Relaxed structures: Pm-3m ScPt(110) on Ia-3 Dy2O3(110)

11 cells of ScPt(110) on 2 of Dy2O3(110), with [1-13] along [001]; the film is strained by −2.9% and −2.9% in the plane and +3.1% along its normal. The learned potential PET-MAD placed the film on the substrate, for up to three pairs of terminations. DFT then relaxed up to 6 Å on each side of the interface, with the rest of the substrate held and the rest of the film rigid, and the same atoms of each slab alone.

The interface (80 Dy, 120 O, 55 Pt and 55 Sc atoms), relaxed in r2SCAN+rVV10:
310
Lattice="6.1025 8.6302 0 -12.205 8.6302 0 0 0 43.2" pbc="T T F"
O -3.74 7.994 7.049
O 5.414 7.994 7.049
O -7.06 9.449 7.038
O 2.094 9.449 7.038
O -5.233 5.131 7.121
Dy 1.732 5.115 7.081
Dy -1.32 13.746 7.081
O -8.284 13.761 7.121
O -0.434 5.513 7.246
O -3.485 14.143 7.246
Dy -1.75 7.255 7.3
Dy -7.833 11.553 7.283
Dy 1.32 11.553 7.283
Dy -4.801 15.885 7.3
O 2.042 3.065 7.37
O -2.672 3.267 7.434
O -1.009 11.695 7.37
O -5.723 11.897 7.434
Dy -4.907 9.812 7.46
Dy 4.247 9.812 7.46
Dy -4.766 6.594 8.664
Dy 4.388 6.594 8.664
O -9.911 8.537 8.668
O -0.758 8.537 8.668
O -7.12 6.392 8.794
O 2.034 6.392 8.794
Dy -1.495 4.277 8.918
Dy -4.546 12.907 8.918
O -0.49 2.267 8.953
Dy -7.655 8.612 8.984
Dy 1.499 8.612 8.984
O -3.541 10.897 8.953
O -2.559 6.322 9.072
O -5.611 14.952 9.072
O -5.421 8.723 9.319
O 3.733 8.723 9.319
Dy -10.522 10.642 9.271
Dy -1.368 10.642 9.271
O -8.19 10.804 9.31
O 0.964 10.804 9.31
O -2.567 3.245 10.733
O -5.09 5.603 10.71
Dy -1.329 7.393 10.685
O -5.618 11.875 10.733
O -8.141 14.234 10.71
Dy -4.38 16.023 10.685
O -0.474 5.253 10.816
O -3.526 13.883 10.816
Dy -1.348 1.363 10.896
Dy -7.429 5.671 10.912
Dy 1.725 5.671 10.912
Dy -4.399 9.993 10.896
O 2.048 3.466 10.982
O -1.004 12.096 10.982
Dy -4.761 3.39 11.134
O -8.321 7.826 11.055
O 0.833 7.826 11.055
O -11.358 9.418 11.072
O -2.204 9.418 11.072
Dy -7.813 12.021 11.134
O -5.25 8.624 12.447
O 3.904 8.624 12.447
Dy -1.722 4.454 12.526
O -2.324 6.708 12.536
Dy -4.774 13.084 12.526
O -5.375 15.338 12.536
O -8.427 10.47 12.678
O 0.727 10.47 12.678
Dy 1.526 2.158 12.767
Dy -4.577 6.473 12.767
Dy 4.577 6.473 12.767
Dy -1.526 10.788 12.767
O -0.727 2.476 12.855
O -3.779 11.106 12.855
O -6.83 6.237 12.998
O 2.324 6.237 12.998
Dy -7.431 8.491 13.008
Dy 1.722 8.491 13.008
O -3.904 4.321 13.087
O -6.955 12.951 13.087
Dy -1.329 0.94 14.395
Dy -4.38 9.57 14.395
O 2.199 3.51 14.47
O -0.852 5.114 14.481
O -0.852 12.14 14.47
O -3.904 13.744 14.481
Dy -1.722 7.273 14.635
O -11.208 9.486 14.559
O -2.054 9.486 14.559
Dy -7.825 11.588 14.635
Dy 1.329 11.588 14.635
Dy -4.774 15.904 14.635
O -8.679 7.698 14.712
O 0.475 7.698 14.712
O -4.048 7.374 14.79
O 5.106 7.374 14.79
O -6.577 9.716 14.8
O 2.576 9.716 14.8
Dy -7.825 5.533 14.876
Dy 1.329 5.533 14.876
O -3.779 4.233 16.184
O -6.83 12.863 16.184
O -0.997 2.112 16.273
Dy 1.329 2.297 16.263
O -4.048 10.743 16.273
Dy -1.722 10.927 16.263
O -6.577 6.612 16.415
O 2.576 6.612 16.415
Dy -1.526 4.315 16.504
Dy -7.628 8.63 16.504
Dy 1.526 8.63 16.504
Dy -4.577 12.945 16.504
O -8.679 10.648 16.592
O 0.475 10.648 16.592
Dy -4.38 6.334 16.745
O -2.054 6.518 16.735
Dy -7.431 14.964 16.745
O -5.106 15.148 16.735
O 0.727 4.397 16.824
O -2.324 13.028 16.824
Dy -4.38 3.097 18.131
Dy -7.432 11.727 18.131
O -8.679 7.545 18.207
O 0.475 7.545 18.207
O -11.208 9.887 18.218
O -2.054 9.887 18.218
O -6.577 9.563 18.296
O 2.576 9.563 18.296
Dy -1.329 1.357 18.372
Dy -7.431 5.672 18.372
Dy 1.722 5.672 18.372
O -4.048 7.774 18.449
O 5.106 7.774 18.449
Dy -4.38 9.987 18.372
O -2.199 3.516 18.527
O -5.25 5.12 18.537
O -5.25 12.146 18.527
O -8.301 13.75 18.537
Dy -10.876 7.691 18.613
Dy -1.722 7.691 18.613
O 0.848 4.335 19.93
O 0.686 11.009 19.95
O -2.233 12.954 19.919
Dy -7.828 8.788 20.029
Dy 1.28 8.763 19.971
O -8.391 11.04 20.033
Dy 1.547 2.186 20.201
O -2.345 6.155 20.207
Dy -1.529 10.765 20.23
O -5.383 14.782 20.159
Dy -4.581 6.493 20.264
Dy 4.565 6.48 20.259
O -6.822 6.825 20.301
O 2.321 6.806 20.333
O -0.702 1.89 20.453
Dy -1.321 4.177 20.479
O -10.025 8.619 20.534
O -0.903 8.595 20.533
O -3.802 10.505 20.481
Dy -4.378 12.808 20.461
O 2.228 9.489 21.848
Dy -7.426 5.326 21.899
Dy 1.7 5.303 21.902
O -5.13 5.196 22.018
Dy 1.393 11.694 21.962
O -3.962 7.747 22.138
O 5.3 7.708 22.11
O -6.976 9.536 22.052
O -8.22 13.876 22.07
Dy -4.727 15.909 22.091
O 2.082 3.108 22.169
O -2.506 3.346 22.188
Dy -7.79 11.714 22.166
O -1.011 11.725 22.18
O -5.523 11.97 22.207
O -0.48 5.358 22.308
Dy -1.76 7.212 22.253
Dy -4.788 9.786 22.282
Dy 4.409 9.763 22.322
O -3.551 14.031 22.308
O -0.67 8.747 23.319
O -7.046 6.824 23.413
O -9.794 8.623 23.409
O -0.391 2.142 23.665
O 1.918 6.592 23.787
Dy 1.461 8.811 23.763
Dy -1.306 4.086 23.937
Dy -4.909 6.52 23.879
Dy 4.312 6.578 23.868
Dy -10.516 10.564 23.935
O -3.567 10.6 23.91
Dy -4.334 12.787 23.917
Dy -7.719 8.765 24.007
Dy -1.275 10.672 24.03
O 1.077 11.046 24.006
O -2.593 6 24.188
O 3.69 8.714 24.302
O -8.361 11.225 24.257
O -5.999 14.101 24.414
O -5.465 8.542 24.881
Sc 1.295 6.499 25.765
Sc -4.047 9.795 25.751
Sc 1.525 11.656 25.821
Pt -1.277 13.336 25.78
Sc -2.434 5.977 26.205
Sc -8.757 11.884 26.177
Sc 3.733 8.905 26.295
Sc -6.156 13.722 26.412
Pt 0.7 4.203 26.5
Pt -1.679 8.611 26.538
Pt -5.024 5.53 26.724
Pt 1.005 9.231 26.73
Sc -3.267 15.16 26.678
Sc 0.38 1.739 26.817
Pt -2.036 3.093 26.753
Pt 3.64 6.098 26.847
Sc -6.361 7.981 26.755
Pt -9.123 9.202 26.816
Pt -3.78 12.43 26.803
Pt -6.303 10.931 26.884
Pt -5.812 16.349 26.898
Sc -1.295 11.17 27.119
Pt -0.417 6.529 28.027
Sc -2.983 7.75 28.74
Sc 2.56 10.813 28.828
Sc 1.989 5.392 28.884
Pt 1.782 2.644 29.032
Sc -0.753 3.992 28.979
Sc 4.88 7.011 29.021
Sc -7.892 10.153 28.966
Sc -5.15 11.696 29.037
Sc -2.332 13.266 29.038
Pt -4.795 14.406 29.014
Pt -1.014 1.182 29.09
Pt -3.252 4.984 29.063
Sc -5.696 6.139 29.147
Pt -8.153 7.353 29.055
Pt 2.389 8.085 29.091
Sc -10.652 8.537 29.062
Pt -5.424 8.898 29.143
Sc -0.203 9.048 29.091
Pt -7.683 12.895 29.082
Pt -2.691 10.463 29.249
Pt 0.153 11.987 29.203
Sc 0.388 1.879 31.392
Pt -2.108 3.055 31.392
Sc -4.605 4.232 31.392
Pt 0.665 4.625 31.392
Pt -7.101 5.409 31.392
Sc -1.831 5.801 31.392
Pt 3.439 6.194 31.392
Pt -4.327 6.978 31.392
Sc 0.943 7.37 31.392
Sc -6.824 8.155 31.392
Pt -1.554 8.547 31.392
Sc 3.717 8.94 31.392
Pt -9.32 9.332 31.392
Sc -4.05 9.724 31.392
Pt 1.22 10.116 31.392
Pt -6.546 10.901 31.392
Sc -1.276 11.293 31.392
Sc -9.043 12.078 31.392
Pt -3.773 12.47 31.392
Sc -6.269 13.647 31.392
Sc -3.495 15.216 31.392
Pt -5.992 16.393 31.392
Sc -0.722 3.838 33.732
Sc 2.051 5.407 33.732
Sc -5.715 6.192 33.732
Sc 4.825 6.977 33.732
Sc -2.941 7.761 33.732
Sc -10.708 8.546 33.732
Sc -0.168 9.33 33.732
Sc -7.934 10.115 33.732
Sc 2.606 10.899 33.732
Sc -5.16 11.684 33.732
Sc -2.387 13.253 33.732
Pt -0.998 1.092 33.807
Pt 1.776 2.662 33.807
Pt -3.217 5.015 33.807
Pt -0.443 6.584 33.807
Pt -8.21 7.369 33.807
Pt 2.331 8.153 33.807
Pt -5.436 8.938 33.807
Pt -2.662 10.507 33.807
Pt 0.112 12.076 33.807
Pt -7.655 12.861 33.807
Pt -4.881 14.43 33.807
Pt -2.106 3.049 35.889
Pt 0.668 4.618 35.889
Pt -7.099 5.403 35.889
Pt 3.442 6.187 35.889
Pt -4.325 6.972 35.889
Pt -1.551 8.541 35.889
Pt -9.318 9.326 35.889
Pt 1.223 10.11 35.889
Pt -6.544 10.895 35.889
Pt -3.77 12.464 35.889
Pt -5.989 16.387 35.889
Sc 0.389 1.875 36.196
Sc -4.604 4.229 36.196
Sc -1.83 5.798 36.196
Sc 0.944 7.367 36.196
Sc -6.823 8.152 36.196
Sc 3.718 8.936 36.196
Sc -4.049 9.721 36.196
Sc -1.275 11.29 36.196
Sc -9.042 12.075 36.196
Sc -6.268 13.644 36.196
Sc -3.494 15.213 36.196

The strained slab of Pm-3m ScPt(110) alone (55 Pt and 55 Sc atoms), relaxed in r2SCAN+rVV10:
110
Lattice="6.1025 8.6302 0 -12.205 8.6302 0 0 0 23.04" pbc="T T F"
Sc 0.305 1.768 6.694
Sc -4.688 4.122 6.694
Sc -1.914 5.691 6.694
Sc 0.86 7.26 6.694
Sc -6.907 8.044 6.695
Sc 3.634 8.829 6.694
Sc -4.133 9.614 6.694
Sc -1.359 11.182 6.695
Sc -9.126 11.967 6.695
Sc -6.352 13.536 6.695
Sc -3.578 15.105 6.694
Pt -2.191 2.945 6.994
Pt 0.583 4.514 6.994
Pt -7.184 5.298 6.993
Pt 3.357 6.083 6.994
Pt -4.41 6.867 6.994
Pt -1.636 8.436 6.994
Pt -9.403 9.221 6.994
Pt 1.138 10.006 6.994
Pt -6.629 10.79 6.994
Pt -3.856 12.359 6.994
Pt -6.074 16.282 6.994
Pt -1.082 0.985 9.117
Pt 1.691 2.554 9.116
Pt -3.301 4.908 9.116
Pt -0.527 6.477 9.117
Pt -8.296 7.261 9.117
Pt 2.247 8.046 9.116
Pt -5.52 8.831 9.116
Pt -2.747 10.399 9.117
Pt 0.028 11.969 9.117
Pt -7.74 12.753 9.117
Pt -4.965 14.323 9.117
Sc -0.805 3.732 9.156
Sc 1.969 5.301 9.156
Sc -5.798 6.085 9.155
Sc 4.742 6.87 9.156
Sc -3.024 7.654 9.156
Sc -10.791 8.439 9.156
Sc -0.251 9.223 9.156
Sc -8.017 10.008 9.156
Sc 2.523 10.793 9.156
Sc -5.243 11.577 9.155
Sc -2.469 13.146 9.156
Sc 0.3 1.778 11.524
Pt -2.196 2.955 11.524
Sc -4.693 4.132 11.524
Pt 0.578 4.524 11.524
Pt -7.189 5.309 11.524
Sc -1.919 5.701 11.524
Pt 3.352 6.093 11.524
Pt -4.415 6.878 11.524
Sc 0.855 7.27 11.524
Sc -6.912 8.055 11.524
Pt -1.641 8.447 11.524
Sc 3.629 8.839 11.524
Pt -9.408 9.232 11.524
Sc -4.138 9.624 11.524
Pt 1.133 10.016 11.524
Pt -6.634 10.801 11.524
Sc -1.364 11.193 11.524
Sc -9.131 11.978 11.524
Pt -3.861 12.37 11.524
Sc -6.357 13.547 11.524
Sc -3.583 15.116 11.524
Pt -6.08 16.293 11.524
Pt -1.086 0.992 13.938
Pt 1.688 2.561 13.938
Sc -0.81 3.738 13.864
Pt -3.305 4.915 13.938
Sc 1.964 5.307 13.864
Sc -5.803 6.092 13.864
Pt -0.531 6.484 13.938
Sc 4.738 6.876 13.864
Pt -8.298 7.269 13.938
Sc -3.029 7.661 13.864
Pt 2.243 8.053 13.938
Sc -10.796 8.446 13.864
Pt -5.524 8.838 13.938
Sc -0.255 9.23 13.864
Sc -8.022 10.015 13.864
Pt -2.75 10.407 13.938
Sc 2.518 10.799 13.864
Sc -5.248 11.584 13.864
Pt 0.024 11.976 13.938
Pt -7.743 12.761 13.938
Sc -2.475 13.153 13.864
Pt -4.969 14.33 13.938
Pt -2.194 2.949 16.021
Pt 0.58 4.518 16.021
Pt -7.187 5.303 16.021
Pt 3.354 6.087 16.021
Pt -4.413 6.872 16.021
Pt -1.639 8.441 16.021
Pt -9.406 9.225 16.021
Pt 1.135 10.01 16.021
Pt -6.632 10.795 16.021
Pt -3.858 12.364 16.021
Pt -6.077 16.287 16.021
Sc 0.301 1.775 16.327
Sc -4.691 4.129 16.327
Sc -1.917 5.698 16.327
Sc 0.856 7.267 16.327
Sc -6.91 8.051 16.327
Sc 3.63 8.836 16.327
Sc -4.137 9.621 16.327
Sc -1.363 11.19 16.327
Sc -9.13 11.974 16.327
Sc -6.356 13.543 16.327
Sc -3.582 15.113 16.327

The interface (80 Dy, 120 O, 55 Pt and 55 Sc atoms), relaxed in r2SCAN+rVV10:
310
Lattice="6.1025 8.6302 0 -12.205 8.6302 0 0 0 43.2" pbc="T T F"
O 0.855 4.252 6.959
O -8.381 10.965 7.021
O 0.773 10.965 7.021
O -2.197 12.883 6.959
Dy -7.895 8.844 7.146
Dy 1.259 8.844 7.146
O -2.51 5.915 7.177
O -6.71 6.97 7.218
O 2.444 6.97 7.218
O -5.561 14.545 7.177
Dy 1.538 2.22 7.326
Dy -1.514 10.85 7.326
Dy -4.55 6.518 7.355
Dy 4.603 6.518 7.355
O -0.663 1.954 7.529
Dy -1.242 4.162 7.504
O -3.714 10.584 7.529
Dy -4.293 12.792 7.504
O -9.94 8.647 7.568
O -0.786 8.647 7.568
Dy -7.433 5.336 8.671
Dy 1.72 5.336 8.671
O -5.121 5.219 8.948
O -3.91 7.819 8.909
O 5.244 7.819 8.909
O -8.172 13.849 8.948
Dy -1.712 7.254 8.984
O -6.963 9.442 8.97
O 2.191 9.442 8.97
Dy -4.764 15.884 8.984
Dy -7.804 11.621 9.06
Dy 1.349 11.621 9.06
O 2.08 3.1 9.245
O -2.562 3.377 9.205
O -0.466 5.39 9.206
O -0.971 11.73 9.245
O -5.613 12.008 9.205
O -3.517 14.021 9.206
Dy -1.689 1.255 9.311
Dy -4.74 9.885 9.311
O -9.888 8.53 10.621
O -0.734 8.53 10.621
O -7.102 6.427 10.696
O 2.052 6.427 10.696
Dy -4.781 6.618 10.74
Dy 4.372 6.618 10.74
O -0.462 2.306 10.885
O -3.514 10.936 10.885
Dy -1.512 4.323 10.96
O -2.577 6.33 11.024
Dy -7.633 8.63 10.973
Dy 1.521 8.63 10.973
Dy -4.564 12.954 10.96
O -5.628 14.96 11.024
Dy -10.474 10.652 11.188
Dy -1.32 10.652 11.188
O -8.157 10.84 11.188
O 0.997 10.84 11.188
O -5.364 8.703 11.283
O 3.79 8.703 11.283
Dy -10.483 7.412 12.585
Dy -1.329 7.412 12.585
O -2.576 3.229 12.661
O -0.475 5.247 12.749
O -5.106 5.572 12.671
O -5.628 11.86 12.661
O -3.526 13.878 12.749
O -8.157 14.202 12.671
Dy -1.329 1.357 12.826
Dy -7.431 5.672 12.826
Dy 1.722 5.672 12.826
Dy -4.38 9.987 12.826
O 2.054 3.459 12.903
O -0.997 12.089 12.903
O -8.301 7.831 12.981
O 0.852 7.831 12.981
O -11.353 9.435 12.991
O -2.199 9.435 12.991
Dy -4.774 3.375 13.067
Dy -7.825 12.006 13.067
O -5.25 8.624 14.375
O 3.904 8.624 14.375
Dy -1.722 4.454 14.454
O -2.324 6.708 14.463
Dy -4.774 13.084 14.454
O -5.375 15.338 14.463
O -8.427 10.47 14.606
O 0.727 10.47 14.606
Dy 1.526 2.158 14.694
Dy -4.577 6.473 14.694
Dy 4.577 6.473 14.694
Dy -1.526 10.788 14.694
O -0.727 2.476 14.783
O -3.779 11.106 14.783
O -6.83 6.237 14.926
O 2.324 6.237 14.926
Dy -7.431 8.491 14.935
Dy 1.722 8.491 14.935
O -3.904 4.321 15.014
O -6.955 12.951 15.014
Dy -1.329 0.94 16.322
Dy -4.38 9.57 16.322
O 2.199 3.51 16.398
O -0.852 5.114 16.408
O -0.852 12.14 16.398
O -3.904 13.744 16.408
O -11.208 9.486 16.486
O -2.054 9.486 16.486
Dy -1.722 7.273 16.563
O -8.679 7.698 16.64
O 0.475 7.698 16.64
Dy -7.825 11.588 16.563
Dy 1.329 11.588 16.563
Dy -4.774 15.904 16.563
O -4.048 7.374 16.718
O 5.106 7.374 16.718
O -6.577 9.716 16.728
O 2.576 9.716 16.728
Dy -7.825 5.533 16.804
Dy 1.329 5.533 16.804
O -3.779 4.233 18.112
O -6.83 12.863 18.112
O -0.997 2.112 18.2
Dy 1.329 2.297 18.191
O -4.048 10.743 18.2
Dy -1.722 10.927 18.191
O -6.577 6.612 18.343
O 2.576 6.612 18.343
Dy -1.526 4.315 18.431
Dy -7.628 8.63 18.431
Dy 1.526 8.63 18.431
Dy -4.577 12.945 18.431
O -8.679 10.648 18.52
O 0.475 10.648 18.52
Dy -4.38 6.334 18.672
O -2.054 6.518 18.663
Dy -7.431 14.964 18.672
O -5.106 15.148 18.663
O 0.727 4.397 18.751
O -2.324 13.028 18.751
Dy -7.426 11.747 20.021
Dy -4.371 3.118 20.053
O -8.688 7.478 20.11
O 0.477 7.493 20.112
O -6.563 9.557 20.132
O -2.063 9.844 20.125
O 2.598 9.573 20.163
O -11.194 9.846 20.161
Dy -1.322 1.361 20.29
Dy -7.388 5.647 20.305
Dy 1.753 5.637 20.326
Dy -4.409 10.011 20.328
O -4.022 7.787 20.406
O 5.125 7.79 20.374
O -8.29 13.793 20.431
O -2.166 3.561 20.489
O -5.198 5.18 20.473
Dy -1.726 7.677 20.534
O -5.235 12.204 20.515
Dy -4.787 16.289 20.557
O -8.53 10.896 21.713
Dy -7.824 8.686 21.846
O 0.685 10.984 21.826
Dy 1.36 8.727 21.867
O -2.136 12.927 21.921
O 0.932 4.255 21.997
Dy -1.502 10.743 22.11
O -2.273 6.227 22.222
Dy 4.522 6.573 22.23
Dy -10.647 10.673 22.221
O -5.395 14.852 22.223
Dy -4.59 6.557 22.264
O -6.834 6.746 22.292
O 2.271 6.742 22.318
O -0.686 1.966 22.367
Dy -1.265 4.232 22.382
O -3.728 10.668 22.392
O -0.812 8.62 22.494
Dy -4.336 12.895 22.5
O -10.018 8.553 22.574
O -6.464 9.635 23.175
O 2.514 9.641 23.414
O -8.155 13.503 23.354
O -5.113 4.902 23.459
Dy -7.634 11.478 23.641
Dy 1.973 5.008 23.837
Dy -1.153 13.709 23.765
Dy 1.411 11.502 23.875
O -2.405 3.548 24.12
Dy -1.575 7.356 24.057
Dy -4.784 15.875 24.126
Dy -1.71 1.321 24.157
O 5.076 7.802 24.198
Dy -4.721 10.042 24.208
O -0.899 11.347 24.176
O -5.598 12.187 24.242
O -3.682 8.042 24.333
O -9.766 11.347 24.258
O -3.368 14.144 24.294
O -0.301 5.534 24.606
Sc -1.714 4.385 25.831
Sc -1.162 10.622 26.032
Sc 4.118 7.416 26.125
Sc -9.253 10.921 26.239
Sc -6.092 12.511 26.277
Sc -3.242 13.923 26.349
Sc -3.758 8.277 26.451
Sc 0.815 6.194 26.591
Pt 3.374 4.932 26.732
Sc -6.654 7.138 26.71
Pt 1.561 8.933 26.734
Pt -6.508 9.816 26.74
Pt -1.168 7.997 26.794
Pt -9.197 8.134 26.811
Pt -1.925 1.742 26.937
Pt 0.574 3.34 26.942
Pt -4.132 5.642 26.85
Sc -11.701 9.225 26.921
Pt -3.723 11.149 26.854
Pt -0.647 13.074 26.877
Pt -5.64 15.143 26.949
Sc 1.72 11.586 27.081
Sc -2.642 6.543 28.849
Pt 2.494 6.891 28.866
Pt -7.57 11.685 28.876
Sc -2.216 12.067 28.944
Sc 2.189 4.189 29.008
Pt -7.965 6.221 29.019
Pt -5.223 7.791 28.993
Sc -7.776 8.985 29.021
Sc -5.047 10.489 29.005
Pt -4.7 13.184 29.044
Sc -7.236 14.345 28.959
Sc -0.58 2.659 29.13
Sc -5.48 5.082 29.137
Pt -0.231 5.456 29.122
Sc 0.07 8.23 29.055
Pt -2.517 9.311 29.145
Sc 2.823 9.552 29.078
Pt -10.261 10.072 29.102
Sc -4.343 15.905 29.109
Pt -3.008 3.783 29.212
Pt 5.314 8.442 29.168
Pt 0.251 10.956 29.195
Pt -1.911 1.836 31.422
Pt 0.863 3.405 31.422
Sc -1.634 4.582 31.422
Pt -4.13 5.758 31.422
Sc 1.14 6.151 31.422
Sc -6.627 6.935 31.422
Pt -1.356 7.328 31.422
Sc 3.914 7.72 31.422
Pt -9.123 8.112 31.422
Sc -3.853 8.504 31.422
Pt 1.417 8.897 31.422
Sc -11.62 9.289 31.422
Pt -6.349 9.681 31.422
Sc -1.079 10.074 31.422
Sc -8.846 10.858 31.422
Pt -3.576 11.25 31.422
Sc 1.695 11.643 31.422
Sc -6.072 12.427 31.422
Pt -0.802 12.819 31.422
Pt -8.569 13.604 31.422
Sc -3.298 13.996 31.422
Pt -5.795 15.173 31.422
Sc -0.525 2.619 33.762
Pt -3.02 3.796 33.837
Sc 2.249 4.188 33.762
Sc -5.518 4.972 33.762
Pt -0.246 5.365 33.837
Pt -8.013 6.149 33.837
Sc -2.744 6.542 33.762
Pt 2.528 6.934 33.837
Pt -5.239 7.718 33.837
Sc 0.03 8.111 33.762
Pt 5.302 8.503 33.837
Sc -7.737 8.895 33.762
Pt -2.465 9.287 33.837
Sc 2.803 9.68 33.762
Pt -10.232 10.072 33.837
Sc -4.963 10.464 33.762
Pt 0.309 10.857 33.837
Pt -7.458 11.641 33.837
Sc -2.189 12.033 33.762
Pt -4.684 13.21 33.837
Sc -7.182 14.387 33.762
Sc -4.409 15.956 33.762
Pt -1.909 1.829 35.919
Pt 0.865 3.398 35.919
Pt -4.128 5.752 35.919
Pt -1.354 7.321 35.919
Pt -9.121 8.106 35.919
Pt 1.42 8.89 35.919
Pt -6.347 9.675 35.919
Pt -3.573 11.244 35.919
Pt -0.799 12.813 35.919
Pt -8.566 13.598 35.919
Pt -5.792 15.167 35.919
Sc -1.633 4.578 36.226
Sc 1.141 6.147 36.226
Sc -6.625 6.932 36.226
Sc 3.915 7.716 36.226
Sc -3.852 8.501 36.226
Sc -11.618 9.286 36.226
Sc -1.078 10.07 36.226
Sc -8.845 10.855 36.226
Sc 1.696 11.639 36.226
Sc -6.071 12.424 36.226
Sc -3.297 13.993 36.226
